Relaxed structures: R-3m RbLuO2(10-14) on P63mc CdSe(11-20)

2 cells of RbLuO2(10-14) on 1 of CdSe(11-20), with [1-210] along [0001]; the film is strained by +4.7% and −0.4% in the plane and −0.6% along its normal. The learned potential PET-MAD placed the film on the substrate, for up to three pairs of terminations. DFT then relaxed up to 6 Å on each side of the interface, with the rest of the substrate held and the rest of the film rigid, and the same atoms of each slab alone.

The interface (22 Cd, 16 Lu, 32 O, 16 Rb and 22 Se atoms), relaxed in r2SCAN+rVV10:
108
Lattice="7.0487 0 0 0 7.4971 0 0 0 56" pbc="T T F"
Se 0.739 2.359 6.806
Se 4.264 5.131 6.806
Cd 3.142 2.926 7.502
Cd 6.669 4.565 7.501
Cd 7.027 1.241 9.047
Cd 3.5 6.252 9.046
Se 4.348 1.275 9.142
Se 0.823 6.218 9.14
Se 0.837 2.482 11.255
Cd 3.493 2.511 11.321
Se 4.361 5.013 11.256
Cd 7.017 4.984 11.322
Se 4.394 1.25 13.442
Cd 7.047 1.25 13.442
Se 0.87 6.248 13.442
Cd 3.523 6.248 13.442
Se 0.87 2.499 15.606
Cd 3.523 2.499 15.606
Se 4.394 4.998 15.606
Cd 7.047 4.998 15.606
Se 4.394 1.25 17.77
Cd 7.047 1.25 17.77
Se 0.87 6.248 17.77
Cd 3.523 6.248 17.77
Se 0.87 2.499 19.935
Cd 3.523 2.499 19.935
Se 4.394 4.998 19.935
Cd 7.047 4.998 19.935
Se 4.394 1.25 22.099
Cd 7.047 1.25 22.099
Se 0.87 6.248 22.099
Cd 3.523 6.248 22.099
Se 0.867 2.493 24.228
Se 4.382 4.947 24.239
Cd 7.032 4.982 24.211
Cd 3.525 2.424 24.334
Cd 6.928 1.221 26.308
Cd 3.529 6.21 26.385
Se 0.857 6.251 26.371
Se 4.286 1.252 26.587
Cd 6.673 4.538 27.883
Se 0.679 2.326 28.528
Se 4.29 5.063 28.622
Cd 3.28 2.592 28.755
Rb 1.504 7.199 30.762
O 3.232 2.302 30.929
Rb 5.085 7.449 30.921
O 6.587 2.337 31.442
Lu 1.281 3.624 31.536
Lu 4.935 3.716 31.505
O 6.708 5.11 31.618
O 3.056 5.049 31.698
O 1.357 3.724 33.615
O 4.873 3.781 33.595
Rb 3.132 1.321 33.701
Lu 3.115 5.203 33.842
Rb 6.645 1.363 33.873
Lu 6.65 5.228 33.863
O 1.352 6.599 34.117
O 4.892 6.603 34.108
O 3.12 5.188 36.055
O 6.645 5.188 36.055
Rb 1.358 2.916 36.325
Rb 4.883 2.916 36.325
Lu 1.358 6.66 36.318
Lu 4.882 6.66 36.318
O 3.119 0.641 36.588
O 6.644 0.641 36.588
O 1.358 6.688 38.538
O 4.883 6.688 38.538
Lu 3.12 0.663 38.801
Lu 6.644 0.663 38.801
Rb 3.12 4.416 38.807
Rb 6.645 4.416 38.807
O 1.357 2.141 39.07
O 4.882 2.141 39.07
O 3.12 0.691 41.02
O 6.645 0.691 41.02
Lu 1.358 2.163 41.283
Lu 4.882 2.163 41.283
Rb 1.358 5.916 41.289
Rb 4.883 5.916 41.289
O 3.119 3.641 41.552
O 6.644 3.641 41.552
O 1.358 2.191 43.503
O 4.883 2.191 43.503
Lu 3.12 3.663 43.766
Lu 6.644 3.663 43.766
Rb 3.12 7.416 43.772
Rb 6.645 7.416 43.772
O 1.357 5.141 44.035
O 4.882 5.141 44.035
O 3.12 3.707 46.004
O 6.644 3.707 46.004
Rb 1.359 1.483 46.297
Rb 4.884 1.483 46.297
Lu 1.356 5.116 46.283
Lu 4.881 5.116 46.283
O 3.118 6.598 46.492
O 6.642 6.598 46.492
O 1.358 5.217 48.489
O 4.882 5.217 48.489
Lu 3.117 6.76 48.595
Lu 6.641 6.76 48.595
O 1.356 0.566 48.876
O 4.88 0.566 48.876
Rb 3.122 2.978 49.181
Rb 6.647 2.978 49.181

The strained slab of R-3m RbLuO2(10-14) alone (16 Lu, 32 O and 16 Rb atoms), relaxed in r2SCAN+rVV10:
64
Lattice="7.0487 0 0 0 7.4971 0 0 0 32" pbc="T T F"
Rb 1.346 7.343 6.962
Rb 4.87 7.342 6.961
O 3.106 2.296 7.22
O 6.63 2.296 7.22
Lu 1.343 3.595 7.5
Lu 4.868 3.595 7.5
O 3.106 5.093 7.594
O 6.631 5.093 7.594
O 1.344 3.744 9.572
O 4.868 3.744 9.572
Rb 3.107 1.351 9.785
Rb 6.631 1.351 9.785
Lu 3.106 5.208 9.795
Lu 6.63 5.208 9.795
O 1.344 6.596 10.059
O 4.868 6.596 10.059
O 3.106 5.18 12.01
O 6.631 5.18 12.01
Rb 1.344 2.909 12.279
Rb 4.869 2.909 12.279
Lu 1.344 6.652 12.273
Lu 4.868 6.652 12.273
O 3.105 0.633 12.542
O 6.63 0.633 12.542
O 1.344 6.68 14.492
O 4.868 6.68 14.492
Lu 3.106 0.655 14.755
Lu 6.63 0.655 14.755
Rb 3.106 4.409 14.761
Rb 6.631 4.409 14.761
O 1.343 2.133 15.024
O 4.868 2.133 15.024
O 3.106 0.683 16.975
O 6.631 0.683 16.975
Lu 1.344 2.155 17.237
Lu 4.868 2.155 17.237
Rb 1.344 5.909 17.244
Rb 4.869 5.909 17.244
O 3.105 3.633 17.507
O 6.63 3.633 17.507
O 1.344 2.183 19.457
O 4.868 2.183 19.457
Lu 3.106 3.655 19.72
Lu 6.63 3.655 19.72
Rb 3.106 7.409 19.726
Rb 6.631 7.409 19.726
O 1.343 5.133 19.989
O 4.868 5.133 19.989
O 3.106 3.699 21.958
O 6.63 3.699 21.958
Lu 1.342 5.109 22.238
Lu 4.866 5.109 22.238
Rb 1.345 1.476 22.252
Rb 4.87 1.476 22.252
O 3.104 6.59 22.446
O 6.628 6.59 22.446
O 1.344 5.21 24.443
O 4.868 5.21 24.443
Lu 3.103 6.752 24.55
Lu 6.627 6.752 24.55
O 1.342 0.559 24.831
O 4.866 0.559 24.831
Rb 3.108 2.971 25.135
Rb 6.633 2.971 25.135
